Relaxed structures: CdGeTeO6

In CdGeTeO6, every Cd atom was replaced by Mg or Hg. Each began in the structure of CdGeTeO6, and the atoms and the lattice relaxed within its symmetry.

CdGeTeO6 (P312), relaxed in r2SCAN-L (VASP):
{"group": "P312", "cell": {"a": 5.078, "c": 4.894}, "sites": [["Cd", "1a", 0, 0, 0], ["Ge", "1d", "1/3", "2/3", 0.5], ["O", "6l", 0.0042, 0.3736, 0.7174], ["Te", "1f", "2/3", "1/3", 0.5]]}

CdGeTeO6 (P312), relaxed in SCAN (VASP):
{"group": "P312", "cell": {"a": 5.059, "c": 4.861}, "sites": [["Cd", "1a", 0, 0, 0], ["Ge", "1d", "1/3", "2/3", 0.5], ["O", "6l", 0.0042, 0.3731, 0.7172], ["Te", "1f", "2/3", "1/3", 0.5]]}

MgGeTeO6 (P312), relaxed in r2SCAN (VASP):
{"group": "P312", "cell": {"a": 4.968, "c": 4.534}, "sites": [["Ge", "1d", "1/3", "2/3", 0.5], ["Mg", "1a", 0, 0, 0], ["O", "6l", 0.0036, 0.3579, 0.7299], ["Te", "1f", "2/3", "1/3", 0.5]]}

MgGeTeO6 (P312), relaxed in PBEsol (VASP):
{"group": "P312", "cell": {"a": 4.986, "c": 4.552}, "sites": [["Ge", "1d", "1/3", "2/3", 0.5], ["Mg", "1a", 0, 0, 0], ["O", "6l", 0.005, 0.3587, 0.7314], ["Te", "1f", "2/3", "1/3", 0.5]]}

MgGeTeO6 (P312), relaxed in r2SCAN-L (VASP):
{"group": "P312", "cell": {"a": 4.985, "c": 4.534}, "sites": [["Ge", "1d", "1/3", "2/3", 0.5], ["Mg", "1a", 0, 0, 0], ["O", "6l", 0.0042, 0.3574, 0.7315], ["Te", "1f", "2/3", "1/3", 0.5]]}

MgGeTeO6 (P312), relaxed in SCAN (VASP):
{"group": "P312", "cell": {"a": 4.968, "c": 4.521}, "sites": [["Ge", "1d", "1/3", "2/3", 0.5], ["Mg", "1a", 0, 0, 0], ["O", "6l", 0.0041, 0.3577, 0.7306], ["Te", "1f", "2/3", "1/3", 0.5]]}

HgGeTeO6 (P312), relaxed in PBEsol (VASP) (doubtful: two programs disagree under PBEsol):
{"group": "P312", "cell": {"a": 5.103, "c": 4.965}, "sites": [["Ge", "1d", "1/3", "2/3", 0.5], ["Hg", "1a", 0, 0, 0], ["O", "6l", 0.0053, 0.3778, 0.7153], ["Te", "1f", "2/3", "1/3", 0.5]]}

HgGeTeO6 (P312), relaxed in r2SCAN-L (VASP):
{"group": "P312", "cell": {"a": 5.109, "c": 5.016}, "sites": [["Ge", "1d", "1/3", "2/3", 0.5], ["Hg", "1a", 0, 0, 0], ["O", "6l", 0.0045, 0.3787, 0.7129], ["Te", "1f", "2/3", "1/3", 0.5]]}

HgGeTeO6 (P312), relaxed in SCAN (VASP):
{"group": "P312", "cell": {"a": 5.086, "c": 4.975}, "sites": [["Ge", "1d", "1/3", "2/3", 0.5], ["Hg", "1a", 0, 0, 0], ["O", "6l", 0.0044, 0.3777, 0.7129], ["Te", "1f", "2/3", "1/3", 0.5]]}

MgGeTeO6 (P312), held on the lattice of CdGeTeO6, relaxed in r2SCAN (VASP):
{"group": "P312", "cell": {"a": 5.054, "c": 4.883}, "sites": [["Ge", "1d", "1/3", "2/3", 0.5], ["Mg", "1a", 0, 0, 0], ["O", "6l", 0.0028, 0.3624, 0.7171], ["Te", "1f", "2/3", "1/3", 0.5]]}

MgGeTeO6 (P312), held on the lattice of CdGeTeO6, relaxed in PBEsol (VASP):
{"group": "P312", "cell": {"a": 5.072, "c": 4.863}, "sites": [["Ge", "1d", "1/3", "2/3", 0.5], ["Mg", "1a", 0, 0, 0], ["O", "6l", 0.0042, 0.3628, 0.7198], ["Te", "1f", "2/3", "1/3", 0.5]]}

MgGeTeO6 (P312), held on the lattice of CdGeTeO6, relaxed in r2SCAN-L (VASP):
{"group": "P312", "cell": {"a": 5.078, "c": 4.894}, "sites": [["Ge", "1d", "1/3", "2/3", 0.5], ["Mg", "1a", 0, 0, 0], ["O", "6l", 0.0033, 0.3619, 0.7184], ["Te", "1f", "2/3", "1/3", 0.5]]}

MgGeTeO6 (P312), held on the lattice of CdGeTeO6, relaxed in SCAN (VASP):
{"group": "P312", "cell": {"a": 5.059, "c": 4.861}, "sites": [["Ge", "1d", "1/3", "2/3", 0.5], ["Mg", "1a", 0, 0, 0], ["O", "6l", 0.0034, 0.3624, 0.718], ["Te", "1f", "2/3", "1/3", 0.5]]}
